Relaxed surfaces of Cu15Si4 (I-43d)

Miller indices refer to the conventional cell with roughly a = 9.7 Å. A slab's termination, or an adsorbate's site, needn't be the most stable one. Unless it was free, the lattice is the bulk crystal's, which may come from another functional.

A (111) slab with N added as an adsorbate (Cu90NSi24), relaxed in RPBE with the first 66 atoms held:
115
Lattice="13.9039 0 0 6.952 12.0412 0 0 0 22.31" pbc="T T F"
Cu 4.589 2.13 5.96
Cu 9.765 2.909 5.96
Cu 6.502 7.002 5.96
Cu 7.13 2.569 6.106
Cu 5.612 4.582 6.106
Cu 8.114 4.89 6.106
Cu 8.783 0.514 6.246
Cu 3.006 4.178 6.246
Cu 9.067 7.349 6.246
Si 6.296 0.299 6.387
Si 10.497 5.303 6.387
Si 4.063 6.439 6.387
Cu 15.503 6.182 6.679
Cu 11.506 7.565 6.679
Cu 14.702 10.335 6.679
Cu 13.068 5.544 6.858
Si 13.904 8.027 6.874
Cu 16.473 8.545 6.858
Cu 12.171 9.993 6.858
Cu 14.482 3.325 7.178
Cu 9.543 9.878 7.178
Cu 17.687 10.879 7.178
Cu 3.969 0.063 7.454
Cu 1.375 0.448 7.547
Cu 12.829 0.967 7.547
Cu 11.865 3.405 7.454
Cu 5.022 8.572 7.454
Cu 6.652 10.627 7.547
Si 10.462 1.301 7.75
Si 2.847 2.331 7.75
Si 7.547 8.41 7.75
Cu 5.386 2.051 8.249
Cu 9.435 3.639 8.249
Cu 6.035 6.351 8.249
Cu 7.821 1.505 8.314
Si 6.952 4.014 8.272
Cu 4.345 4.515 8.314
Cu 8.69 6.021 8.314
Cu 11.282 5.92 8.658
Cu 17.04 6.81 8.658
Cu 13.39 11.352 8.658
Cu 14.244 6.609 8.943
Cu 12.505 8.442 8.943
Cu 14.963 9.032 8.943
Cu 15.817 4.525 8.968
Cu 9.914 8.122 8.968
Cu 15.981 11.435 8.968
Si 13.291 4.368 9.274
Si 17.38 9.326 9.274
Si 11.041 10.388 9.274
Cu 14.758 2.298 9.523
Cu 8.515 10.153 9.523
Cu 18.439 11.632 9.523
Si 0 0 9.691
Cu 2.607 0.502 9.733
Cu 12.166 2.007 9.733
Cu 6.083 9.533 9.733
Cu 9.574 1.907 10.077
Cu 3.816 2.796 10.077
Cu 7.466 7.338 10.077
Cu 5.039 0.511 10.387
Cu 6.612 2.595 10.362
Cu 10.942 4.109 10.387
Cu 8.351 4.429 10.362
Cu 5.893 5.018 10.362
Cu 4.875 7.421 10.387
Si 7.565 0.356 10.809
Si 3.475 5.306 10.809
Si 9.802 6.38 10.833
Cu 12.298 6.226 10.922
Cu 16.275 7.54 10.934
Cu 13.131 10.318 10.932
Cu 14.705 5.438 11.088
Cu 11.237 8.616 11.093
Cu 15.767 10.016 11.092
Si 13.907 8.03 11.196
Cu 13.443 3.21 11.475
Cu 18.353 10.044 11.511
Cu 9.987 10.826 11.453
Cu 1.15 0.917 11.734
Cu 9.87 0.124 11.843
Cu 12.551 0.524 11.75
Cu 7.214 10.565 11.801
Cu 2.139 3.454 11.878
Cu 8.834 8.459 11.939
Si 6.336 8.248 12.237
Si 3.58 1.401 12.306
Si 10.913 2.419 12.297
Cu 7.76 6.226 12.345
Cu 8.464 2.163 12.353
Cu 4.6 3.625 12.369
Si 6.946 4.002 12.506
Cu 6.052 1.536 12.613
Cu 9.533 4.472 12.613
Cu 5.234 6.031 12.599
Cu 11.999 4.63 12.995
Cu 16.32 5.924 13.006
Cu 10.875 6.987 13.01
Cu 17.807 8.098 13.012
Cu 14.52 11.188 12.994
Cu 11.886 11.387 13.027
Cu 13.642 6.578 13.204
Cu 15.3 8.539 13.206
Cu 12.776 8.993 13.208
Si 14.388 4.329 13.507
Si 10.446 9.454 13.49
Si 16.866 10.321 13.502
Cu 9.398 11.783 13.681
Cu 12.853 2.338 13.778
Cu 11.307 0.267 13.873
Cu 1.491 2.146 13.899
Cu 19.352 9.983 13.867
Si 13.911 0.265 14.047
Cu 8.095 9.638 14.038
N 6.862 10.823 14.904

A (111) slab with N added as an adsorbate (Cu90NSi24), relaxed in RPBE with the first 67 atoms held:
115
Lattice="13.9039 0 0 6.952 12.0412 0 0 0 22.31" pbc="T T F"
Si 0 0 5.893
Cu 11.337 0.246 5.902
Cu 1.497 2.1 5.902
Cu 8.023 9.695 5.902
Cu 12.931 2.229 6.108
Cu 19.412 10.084 6.108
Cu 9.369 11.769 6.108
Si 14.411 4.317 6.293
Si 10.437 9.444 6.293
Si 16.864 10.322 6.293
Cu 13.607 6.575 6.604
Cu 15.311 8.496 6.604
Cu 12.794 9.011 6.604
Cu 11.985 4.592 6.696
Cu 17.838 8.083 6.696
Cu 11.889 11.407 6.696
Cu 16.433 5.897 6.819
Cu 10.794 6.903 6.819
Cu 14.485 11.283 6.819
Cu 6.047 1.542 7.197
Cu 9.545 4.466 7.197
Cu 5.264 6.033 7.197
Si 6.952 4.014 7.317
Si 3.574 1.392 7.498
Cu 8.454 2.16 7.464
Si 10.911 2.4 7.498
Cu 4.595 3.639 7.464
Cu 7.806 6.242 7.464
Si 6.37 8.25 7.498
Cu 9.847 0.118 7.941
Cu 2.131 3.455 7.941
Cu 8.878 8.469 7.941
Cu 12.509 0.469 8.083
Cu 1.104 0.974 8.083
Cu 7.244 10.598 8.083
Cu 13.39 3.324 8.314
Cu 18.234 9.934 8.314
Cu 10.088 10.824 8.314
Cu 14.773 5.519 8.658
Si 13.904 8.027 8.699
Cu 11.297 8.529 8.658
Cu 15.642 10.034 8.658
Cu 12.341 6.139 8.867
Cu 16.321 7.618 8.867
Cu 13.05 10.326 8.867
Si 7.565 0.354 9.117
Si 3.476 5.313 9.117
Si 9.815 6.375 9.117
Cu 5.039 0.511 9.423
Cu 6.612 2.595 9.448
Cu 10.942 4.109 9.423
Cu 8.351 4.429 9.448
Cu 5.893 5.018 9.448
Cu 4.875 7.421 9.423
Cu 9.574 1.907 9.733
Cu 3.816 2.796 9.733
Cu 7.466 7.338 9.733
Si 0 0 10.119
Cu 2.607 0.502 10.077
Cu 12.166 2.007 10.077
Cu 6.083 9.533 10.077
Cu 14.758 2.298 10.286
Cu 8.515 10.153 10.286
Cu 18.439 11.632 10.286
Si 13.291 4.368 10.536
Si 17.38 9.326 10.536
Si 11.041 10.388 10.536
Cu 14.225 6.606 10.836
Cu 12.51 8.447 10.826
Cu 15.826 4.542 10.898
Cu 9.911 8.103 10.889
Cu 14.972 9.029 10.859
Cu 15.96 11.449 10.894
Cu 11.233 5.875 11.142
Cu 17.103 6.796 11.143
Cu 13.355 11.473 11.174
Cu 4.414 4.498 11.426
Cu 8.622 5.983 11.44
Cu 7.829 1.609 11.491
Cu 9.48 3.666 11.543
Cu 5.363 2.044 11.601
Si 6.962 4.003 11.611
Cu 6.03 6.38 11.558
Si 10.476 1.322 12.029
Si 2.818 2.344 12.047
Si 7.548 8.414 12.054
Cu 3.943 0.037 12.335
Cu 1.371 0.441 12.269
Cu 12.83 0.966 12.272
Cu 6.642 10.629 12.265
Cu 11.878 3.397 12.376
Cu 5.046 8.583 12.371
Cu 14.456 3.305 12.629
Cu 9.528 9.871 12.648
Cu 17.727 10.874 12.631
Cu 13.061 5.539 12.933
Si 13.878 8.028 12.907
Cu 16.517 8.546 12.932
Cu 12.168 9.955 12.893
Cu 15.48 6.243 13.105
Cu 11.505 7.541 13.112
Cu 14.749 10.266 13.162
Si 10.509 5.287 13.433
Si 4.045 6.48 13.44
Si 6.371 0.054 13.541
Cu 8.844 0.44 13.499
Cu 2.971 4.264 13.465
Cu 9.076 7.317 13.52
Cu 5.595 4.657 13.664
Cu 8.129 4.885 13.69
Cu 7.095 2.592 13.818
Cu 9.738 2.88 13.822
Cu 4.362 2.193 13.884
Cu 6.52 7.02 13.858
N 5.855 1.29 14.601

A (111) slab with N added as an adsorbate (Cu90NSi24), relaxed in RPBE with the first 66 atoms held:
115
Lattice="13.9039 0 0 6.952 12.0412 0 0 0 22.31" pbc="T T F"
Cu 4.589 2.13 5.96
Cu 9.765 2.909 5.96
Cu 6.502 7.002 5.96
Cu 7.13 2.569 6.106
Cu 5.612 4.582 6.106
Cu 8.114 4.89 6.106
Cu 8.783 0.514 6.246
Cu 3.006 4.178 6.246
Cu 9.067 7.349 6.246
Si 6.296 0.299 6.387
Si 10.497 5.303 6.387
Si 4.063 6.439 6.387
Cu 15.503 6.182 6.679
Cu 11.506 7.565 6.679
Cu 14.702 10.335 6.679
Cu 13.068 5.544 6.858
Si 13.904 8.027 6.874
Cu 16.473 8.545 6.858
Cu 12.171 9.993 6.858
Cu 14.482 3.325 7.178
Cu 9.543 9.878 7.178
Cu 17.687 10.879 7.178
Cu 3.969 0.063 7.454
Cu 1.375 0.448 7.547
Cu 12.829 0.967 7.547
Cu 11.865 3.405 7.454
Cu 5.022 8.572 7.454
Cu 6.652 10.627 7.547
Si 10.462 1.301 7.75
Si 2.847 2.331 7.75
Si 7.547 8.41 7.75
Cu 5.386 2.051 8.249
Cu 9.435 3.639 8.249
Cu 6.035 6.351 8.249
Cu 7.821 1.505 8.314
Si 6.952 4.014 8.272
Cu 4.345 4.515 8.314
Cu 8.69 6.021 8.314
Cu 11.282 5.92 8.658
Cu 17.04 6.81 8.658
Cu 13.39 11.352 8.658
Cu 14.244 6.609 8.943
Cu 12.505 8.442 8.943
Cu 14.963 9.032 8.943
Cu 15.817 4.525 8.968
Cu 9.914 8.122 8.968
Cu 15.981 11.435 8.968
Si 13.291 4.368 9.274
Si 17.38 9.326 9.274
Si 11.041 10.388 9.274
Cu 14.758 2.298 9.523
Cu 8.515 10.153 9.523
Cu 18.439 11.632 9.523
Si 0 0 9.691
Cu 2.607 0.502 9.733
Cu 12.166 2.007 9.733
Cu 6.083 9.533 9.733
Cu 9.574 1.907 10.077
Cu 3.816 2.796 10.077
Cu 7.466 7.338 10.077
Cu 5.039 0.511 10.387
Cu 6.612 2.595 10.362
Cu 10.942 4.109 10.387
Cu 8.351 4.429 10.362
Cu 5.893 5.018 10.362
Cu 4.875 7.421 10.387
Si 7.559 0.351 10.837
Si 3.487 5.321 10.801
Si 9.807 6.376 10.81
Cu 12.291 6.208 10.94
Cu 16.267 7.555 10.901
Cu 13.125 10.295 10.898
Cu 14.714 5.469 11.095
Cu 11.242 8.609 11.098
Cu 15.736 10.033 11.095
Si 13.896 8.013 11.193
Cu 13.436 3.261 11.445
Cu 18.286 9.994 11.49
Cu 9.959 10.822 11.463
Cu 1.15 0.954 11.713
Cu 7.179 10.591 11.731
Cu 12.535 0.517 11.753
Cu 2.143 3.471 11.849
Cu 9.874 0.104 11.872
Cu 8.848 8.461 11.914
Si 3.601 1.411 12.311
Si 10.941 2.422 12.339
Si 6.364 8.271 12.331
Cu 8.489 2.174 12.351
Cu 4.601 3.639 12.367
Cu 7.787 6.242 12.362
Si 6.959 4.007 12.505
Cu 6.07 1.553 12.617
Cu 9.546 4.481 12.613
Cu 5.286 6.021 12.619
Cu 12 4.588 13.041
Cu 16.34 5.903 13.006
Cu 10.854 6.972 13.011
Cu 17.814 8.045 12.991
Cu 14.455 11.119 12.983
Cu 11.896 11.386 12.983
Cu 13.574 6.544 13.229
Cu 15.29 8.374 13.212
Cu 12.777 8.985 13.212
Si 14.419 4.322 13.493
Si 10.448 9.465 13.499
Si 16.694 10.188 13.551
Cu 13.032 2.295 13.718
Cu 9.485 11.796 13.734
Cu 19.42 10.138 13.787
Si 0.134 0.072 13.865
Cu 1.598 2.125 13.886
Cu 8.043 9.783 13.905
Cu 11.339 0.525 13.952
N 17.807 10.874 14.647
